Relaxed structures from a DFT study of the reaction SiMe3(NMe2) → SiMe3* + NMe2* (dissociative adsorption) on bare Cu(111)

They can include metastable forms and reference structures, such as a clean host or a free molecule. Learned potentials proposed many of the starting structures, and made any amorphous part.

A slab (C5Cu64H15NSi), relaxed in r2SCAN+rVV10 with the first 32 atoms held:
86
Lattice="10.07 0 0 -5.035 8.7209 0 0 0 25" pbc="T T F"
Cu 0 1.454 6
Cu 2.518 1.454 6
Cu 5.035 1.454 6
Cu 7.553 1.454 6
Cu -1.259 3.634 6
Cu 1.259 3.634 6
Cu 3.776 3.634 6
Cu 6.294 3.634 6
Cu -2.517 5.814 6
Cu 0 5.814 6
Cu 2.517 5.814 6
Cu 5.035 5.814 6
Cu -3.776 7.994 6
Cu -1.259 7.994 6
Cu 1.259 7.994 6
Cu 3.776 7.994 6
Cu 1.259 0.727 8.056
Cu 3.776 0.727 8.056
Cu 6.294 0.727 8.056
Cu 8.811 0.727 8.056
Cu 0 2.907 8.056
Cu 2.517 2.907 8.056
Cu 5.035 2.907 8.056
Cu 7.552 2.907 8.056
Cu -1.259 5.087 8.056
Cu 1.259 5.087 8.056
Cu 3.776 5.087 8.056
Cu 6.294 5.087 8.056
Cu -2.518 7.267 8.056
Cu 0 7.267 8.056
Cu 2.518 7.267 8.056
Cu 5.035 7.267 8.056
Cu 2.51 0.003 10.094
Cu 5.028 0.005 10.092
Cu 7.541 0.004 10.09
Cu 10.062 0.004 10.096
Cu 1.251 2.185 10.095
Cu 3.766 2.184 10.093
Cu 6.285 2.208 10.139
Cu 8.804 2.184 10.089
Cu -0.009 4.369 10.086
Cu 2.512 4.366 10.092
Cu 5.047 4.354 10.14
Cu 7.524 4.355 10.138
Cu -1.266 6.545 10.091
Cu 1.25 6.547 10.089
Cu 3.769 6.543 10.092
Cu 6.284 6.548 10.091
Cu 5.011 1.447 12.117
Cu 7.556 1.446 12.108
Cu -0.006 1.457 12.134
Cu 2.502 1.454 12.128
Cu -1.25 3.635 12.103
Cu 1.245 3.641 12.122
Cu 3.756 3.635 12.118
Cu -2.525 5.84 12.111
Cu -0.007 5.823 12.124
Cu 2.503 5.824 12.123
Cu 5.022 5.834 12.12
Cu -3.786 8.006 12.133
Cu -1.268 8 12.139
Cu 1.247 7.997 12.128
Cu 3.765 8 12.13
Cu 6.272 3.645 12.406
H 7.56 1.72 14.446
H 3.085 3.832 14.395
H -1.479 3.843 14.479
H 5.113 6.357 14.487
N 6.515 3.536 14.742
H -2.408 5.322 14.749
H 5.852 1.522 14.855
C -2.314 4.275 15.044
C 6.744 2.115 15.065
H 3.629 2.306 15.095
C 3.545 3.379 15.282
C 5.089 6.038 15.536
Si 5.159 4.189 15.73
H 4.149 6.408 15.956
H 7.032 1.98 16.117
H 2.841 3.518 16.109
H -2.054 4.221 16.111
H 5.909 6.541 16.053
C 5.495 3.796 17.535
H 5.389 2.732 17.754
H 6.482 4.115 17.872
H 4.758 4.326 18.145

A slab (C5Cu64H15NSi), relaxed in r2SCAN+rVV10 with the first 32 atoms held:
86
Lattice="10.07 0 0 -5.035 8.7209 0 0 0 25" pbc="T T F"
Cu 0 1.454 6
Cu 2.518 1.454 6
Cu 5.035 1.454 6
Cu 7.553 1.454 6
Cu -1.259 3.634 6
Cu 1.259 3.634 6
Cu 3.776 3.634 6
Cu 6.294 3.634 6
Cu -2.517 5.814 6
Cu 0 5.814 6
Cu 2.517 5.814 6
Cu 5.035 5.814 6
Cu -3.776 7.994 6
Cu -1.259 7.994 6
Cu 1.259 7.994 6
Cu 3.776 7.994 6
Cu 1.259 0.727 8.056
Cu 3.776 0.727 8.056
Cu 6.294 0.727 8.056
Cu 8.811 0.727 8.056
Cu 0 2.907 8.056
Cu 2.517 2.907 8.056
Cu 5.035 2.907 8.056
Cu 7.552 2.907 8.056
Cu -1.259 5.087 8.056
Cu 1.259 5.087 8.056
Cu 3.776 5.087 8.056
Cu 6.294 5.087 8.056
Cu -2.518 7.267 8.056
Cu 0 7.267 8.056
Cu 2.518 7.267 8.056
Cu 5.035 7.267 8.056
Cu 2.51 0.003 10.095
Cu 5.029 0.007 10.094
Cu 7.543 0.004 10.092
Cu 10.061 0.004 10.095
Cu 1.25 2.187 10.093
Cu 3.768 2.184 10.091
Cu 6.286 2.208 10.138
Cu 8.804 2.183 10.089
Cu -0.007 4.369 10.087
Cu 2.511 4.367 10.091
Cu 5.047 4.355 10.138
Cu 7.525 4.354 10.137
Cu -1.265 6.544 10.09
Cu 1.251 6.548 10.092
Cu 3.768 6.543 10.092
Cu 6.285 6.547 10.092
Cu 7.551 1.446 12.113
Cu -0.005 1.456 12.129
Cu 2.499 1.456 12.121
Cu 5.018 1.451 12.121
Cu -1.248 3.637 12.101
Cu 1.249 3.641 12.132
Cu 3.753 3.638 12.112
Cu -2.524 5.837 12.111
Cu -0.006 5.822 12.127
Cu 2.502 5.823 12.124
Cu 5.022 5.834 12.119
Cu -3.788 8.004 12.135
Cu -1.267 8 12.131
Cu 1.248 7.999 12.134
Cu 3.766 8 12.133
Cu 6.274 3.64 12.401
H 3.689 2.026 14.393
H 3.817 5.279 14.432
H 8.332 2.578 14.483
H -1.863 4.928 14.487
N 6.542 3.662 14.787
H 6.691 5.777 14.812
H 6.924 1.577 14.851
C 7.422 2.519 15.091
C -2.785 4.902 15.08
C 4.095 2.031 15.411
H 4.691 1.123 15.532
C 4.029 5.116 15.495
Si 5.046 3.585 15.783
H 4.511 6.018 15.879
H 3.064 5.011 16
H 3.245 1.964 16.096
H 7.728 2.509 16.147
H -2.5 4.968 16.14
C 5.523 3.535 17.597
H 6.052 2.619 17.869
H 6.135 4.385 17.904
H 4.607 3.566 18.193

A slab (C5Cu64H15NSi), relaxed in r2SCAN+rVV10 with the first 32 atoms held:
86
Lattice="10.07 0 0 -5.035 8.7209 0 0 0 25" pbc="T T F"
Cu 0 1.454 6
Cu 2.518 1.454 6
Cu 5.035 1.454 6
Cu 7.552 1.454 6
Cu -1.259 3.634 6
Cu 1.259 3.634 6
Cu 3.776 3.634 6
Cu 6.294 3.634 6
Cu -2.518 5.814 6
Cu 0 5.814 6
Cu 2.518 5.814 6
Cu 5.035 5.814 6
Cu -3.776 7.994 6
Cu -1.259 7.994 6
Cu 1.259 7.994 6
Cu 3.776 7.994 6
Cu 1.259 0.727 8.056
Cu 3.776 0.727 8.056
Cu 6.294 0.727 8.056
Cu 8.811 0.727 8.056
Cu 0 2.907 8.056
Cu 2.518 2.907 8.056
Cu 5.035 2.907 8.056
Cu 7.552 2.907 8.056
Cu -1.259 5.087 8.056
Cu 1.259 5.087 8.056
Cu 3.776 5.087 8.056
Cu 6.294 5.087 8.056
Cu -2.518 7.267 8.056
Cu 0 7.267 8.056
Cu 2.518 7.267 8.056
Cu 5.035 7.267 8.056
Cu 2.512 0.004 10.095
Cu 5.028 0.004 10.092
Cu 7.54 0.004 10.088
Cu 10.062 0.004 10.095
Cu 1.251 2.185 10.097
Cu 3.766 2.185 10.093
Cu 6.285 2.208 10.14
Cu 8.804 2.185 10.091
Cu -0.009 4.368 10.09
Cu 2.512 4.365 10.093
Cu 5.046 4.354 10.143
Cu 7.524 4.355 10.142
Cu -1.267 6.544 10.094
Cu 1.25 6.545 10.09
Cu 3.769 6.542 10.093
Cu 6.284 6.547 10.095
Cu 5.009 1.446 12.112
Cu 7.557 1.445 12.107
Cu -0.005 1.456 12.134
Cu 2.503 1.455 12.134
Cu -1.248 3.635 12.109
Cu 1.25 3.64 12.131
Cu 3.753 3.634 12.123
Cu -2.523 5.839 12.119
Cu -0.008 5.823 12.128
Cu 2.501 5.821 12.124
Cu 5.022 5.833 12.123
Cu -3.784 8.008 12.13
Cu -1.268 7.999 12.141
Cu 1.247 7.995 12.125
Cu 3.763 8.002 12.123
Cu 6.276 3.646 12.398
H -1.462 3.577 14.436
H 4.542 6.211 14.365
H 7.368 1.566 14.469
H 3.407 3.159 14.488
H 5.624 1.556 14.761
N 6.518 3.481 14.758
H -2.207 5.119 14.874
C 6.562 2.036 15.048
C -2.226 4.046 15.072
H 6.041 6.588 15.218
C 5.084 6.07 15.309
C 3.641 3.355 15.541
Si 5.246 4.273 15.753
H 2.821 3.959 15.94
H 6.761 1.837 16.111
H 3.638 2.396 16.064
H -1.943 3.862 16.118
H 4.504 6.578 16.086
C 5.753 4.182 17.558
H 6.602 4.831 17.783
H 6 3.172 17.888
H 4.913 4.524 18.169

A slab (C5Cu64H15NSi), relaxed in r2SCAN+rVV10 with the first 32 atoms held:
86
Lattice="10.07 0 0 -5.035 8.7209 0 0 0 25" pbc="T T F"
Cu 0 1.454 6
Cu 2.518 1.454 6
Cu 5.035 1.454 6
Cu 7.553 1.454 6
Cu -1.259 3.634 6
Cu 1.259 3.634 6
Cu 3.776 3.634 6
Cu 6.294 3.634 6
Cu -2.517 5.814 6
Cu 0 5.814 6
Cu 2.517 5.814 6
Cu 5.035 5.814 6
Cu -3.776 7.994 6
Cu -1.259 7.994 6
Cu 1.259 7.994 6
Cu 3.776 7.994 6
Cu 1.259 0.727 8.056
Cu 3.776 0.727 8.056
Cu 6.294 0.727 8.056
Cu 8.811 0.727 8.056
Cu 0 2.907 8.056
Cu 2.517 2.907 8.056
Cu 5.035 2.907 8.056
Cu 7.552 2.907 8.056
Cu -1.259 5.087 8.056
Cu 1.259 5.087 8.056
Cu 3.776 5.087 8.056
Cu 6.294 5.087 8.056
Cu -2.518 7.267 8.056
Cu 0 7.267 8.056
Cu 2.518 7.267 8.056
Cu 5.035 7.267 8.056
Cu 2.507 0.006 10.084
Cu 5.025 0.006 10.08
Cu 7.549 0.005 10.13
Cu 1.259 2.188 10.079
Cu 3.779 2.19 10.083
Cu 8.788 2.17 10.114
Cu -0.006 4.359 10.084
Cu 2.521 4.371 10.083
Cu 5.032 4.366 10.092
Cu 7.541 4.362 10.092
Cu -1.291 6.531 10.117
Cu 1.254 6.541 10.079
Cu 6.283 6.541 10.093
Cu 5.009 8.716 10.114
Cu 6.315 2.186 10.166
Cu 3.788 6.566 10.167
Cu 0.056 1.496 12.07
Cu 2.524 1.461 12.125
Cu 5.001 1.453 12.115
Cu -1.261 3.645 12.099
Cu 3.759 3.634 12.114
Cu 1.26 3.651 12.122
Cu -0.025 5.799 12.114
Cu 2.493 5.802 12.112
Cu -3.774 8.002 12.102
Cu -1.294 7.995 12.118
Cu 1.176 7.958 12.072
Cu 6.28 3.662 12.197
Cu -2.559 5.799 12.2
Cu 5.046 5.802 12.2
Cu 7.536 1.452 12.284
Cu 3.763 7.998 12.287
N 8.179 0.374 13.866
H -0.063 1.44 14.169
H 1.32 8.027 14.175
Si 6.25 5.07 14.352
C 9.191 0.972 14.74
C 2.132 8.503 14.746
H 7 2.693 14.778
H 4.636 6.956 14.803
H 5.245 2.83 14.904
H -1.38 5.422 14.92
H 3.813 5.397 14.891
H -2.244 6.963 14.924
C 6.189 3.338 15.118
C 4.744 5.92 15.123
C -2.327 5.903 15.174
H 9.648 0.219 15.398
H 6.707 0.544 15.389
H 8.757 1.75 15.382
H 2.571 7.729 15.389
H 6.276 3.462 16.205
H 4.887 5.905 16.212
H -2.475 5.817 16.258

A slab (C5Cu64H15NSi), relaxed in r2SCAN+rVV10 with the first 32 atoms held:
86
Lattice="10.07 0 0 -5.035 8.7209 0 0 0 25" pbc="T T F"
Cu 0 1.454 6
Cu 2.518 1.454 6
Cu 5.035 1.454 6
Cu 7.553 1.454 6
Cu -1.259 3.634 6
Cu 1.259 3.634 6
Cu 3.776 3.634 6
Cu 6.294 3.634 6
Cu -2.517 5.814 6
Cu 0 5.814 6
Cu 2.517 5.814 6
Cu 5.035 5.814 6
Cu -3.776 7.994 6
Cu -1.259 7.994 6
Cu 1.259 7.994 6
Cu 3.776 7.994 6
Cu 1.259 0.727 8.056
Cu 3.776 0.727 8.056
Cu 6.294 0.727 8.056
Cu 8.811 0.727 8.056
Cu 0 2.907 8.056
Cu 2.517 2.907 8.056
Cu 5.035 2.907 8.056
Cu 7.552 2.907 8.056
Cu -1.259 5.087 8.056
Cu 1.259 5.087 8.056
Cu 3.776 5.087 8.056
Cu 6.294 5.087 8.056
Cu -2.518 7.267 8.056
Cu 0 7.267 8.056
Cu 2.518 7.267 8.056
Cu 5.035 7.267 8.056
Cu 2.506 0.002 10.091
Cu 1.248 2.185 10.081
Cu 3.764 2.19 10.081
Cu 6.291 2.185 10.129
Cu 8.786 2.175 10.116
Cu -0.002 4.365 10.077
Cu 2.521 4.384 10.098
Cu 7.529 4.35 10.117
Cu -1.266 6.54 10.08
Cu 1.275 6.543 10.099
Cu 3.772 6.546 10.076
Cu 6.273 6.539 10.103
Cu -0.004 8.716 10.081
Cu 5.016 8.715 10.104
Cu 7.555 0.028 10.157
Cu 5.055 4.359 10.156
Cu 4.95 1.413 12.068
Cu 0.001 1.454 12.106
Cu 2.481 1.455 12.128
Cu 1.265 3.643 12.11
Cu 3.745 3.622 12.116
Cu -1.204 3.673 12.076
Cu -2.528 5.827 12.101
Cu -0.001 5.831 12.105
Cu -3.78 8.004 12.124
Cu -1.288 7.977 12.126
Cu 1.223 7.987 12.116
Cu 2.536 5.838 12.188
Cu 5.002 5.834 12.187
Cu 3.769 7.971 12.191
Cu 7.532 1.452 12.286
Cu 6.27 3.629 12.284
N 6.915 2.551 13.865
H 5.098 1.474 14.185
H -1.339 3.641 14.157
Si 3.841 6.586 14.341
C 5.902 1.968 14.749
C 7.935 3.145 14.735
H 8.051 0.211 14.774
H 5.482 4.734 14.816
H 6.296 6.3 14.832
H 9.809 0.131 14.906
H 2.326 4.637 14.871
H 1.419 6.153 14.921
C 5.375 5.78 15.105
C 3.847 8.314 15.116
C 2.381 5.691 15.155
H 6.343 1.216 15.418
H 8.416 2.381 15.36
H 5.431 2.734 15.38
H 7.499 3.906 15.396
H 2.535 5.748 16.24
H 5.26 5.829 16.195
H 3.76 8.183 16.203

A slab (C5Cu64H15NSi), relaxed in r2SCAN+rVV10 with the first 32 atoms held:
86
Lattice="10.07 0 0 -5.035 8.7209 0 0 0 25" pbc="T T F"
Cu 0 1.454 6
Cu 2.518 1.454 6
Cu 5.035 1.454 6
Cu 7.552 1.454 6
Cu -1.259 3.634 6
Cu 1.259 3.634 6
Cu 3.776 3.634 6
Cu 6.294 3.634 6
Cu -2.518 5.814 6
Cu 0 5.814 6
Cu 2.518 5.814 6
Cu 5.035 5.814 6
Cu -3.776 7.994 6
Cu -1.259 7.994 6
Cu 1.259 7.994 6
Cu 3.776 7.994 6
Cu 1.259 0.727 8.056
Cu 3.776 0.727 8.056
Cu 6.294 0.727 8.056
Cu 8.811 0.727 8.056
Cu 0 2.907 8.056
Cu 2.518 2.907 8.056
Cu 5.035 2.907 8.056
Cu 7.552 2.907 8.056
Cu -1.259 5.087 8.056
Cu 1.259 5.087 8.056
Cu 3.776 5.087 8.056
Cu 6.294 5.087 8.056
Cu -2.518 7.267 8.056
Cu 0 7.267 8.056
Cu 2.518 7.267 8.056
Cu 5.035 7.267 8.056
Cu 2.514 0.003 10.094
Cu 5.023 0.008 10.1
Cu 7.536 0.007 10.086
Cu 10.063 -0.001 10.085
Cu 1.276 2.171 10.112
Cu 3.775 2.183 10.085
Cu 8.804 2.179 10.078
Cu -0.005 4.37 10.079
Cu 2.519 4.364 10.088
Cu 5.052 4.355 10.121
Cu 7.544 4.365 10.13
Cu -3.767 6.532 10.118
Cu 1.244 6.548 10.082
Cu 3.765 6.548 10.082
Cu 6.271 2.205 10.167
Cu -1.295 6.543 10.161
Cu 0.014 1.439 12.12
Cu 7.563 1.434 12.112
Cu -1.191 3.593 12.068
Cu 1.272 3.641 12.109
Cu 3.766 3.641 12.105
Cu 0.012 5.822 12.118
Cu 2.494 5.823 12.122
Cu 4.965 5.856 12.081
Cu -3.796 8.011 12.105
Cu 1.254 7.992 12.117
Cu 3.759 8.009 12.127
Cu 2.546 1.45 12.187
Cu 4.998 1.448 12.204
Cu -1.267 8.01 12.181
Cu 6.312 3.624 12.288
Cu -2.527 5.818 12.293
N 6.944 4.705 13.866
H -1.23 3.762 14.157
H 5.064 5.662 14.199
Si 3.664 1.113 14.383
C -2.064 4.19 14.734
H 5.96 2.116 14.764
C 5.898 5.212 14.758
H -1.604 7.354 14.808
H 6.009 0.358 14.916
H 1.633 2.498 14.928
H 3.074 3.512 14.874
H -3.159 8.184 14.946
C 5.406 1.246 15.122
C 2.695 2.533 15.18
C -2.091 8.268 15.162
H 7.631 3.4 15.399
H 5.48 4.403 15.374
H -1.645 4.989 15.361
H 6.296 5.982 15.432
H 5.286 1.339 16.21
H -1.958 8.328 16.249
H 2.795 2.447 16.269
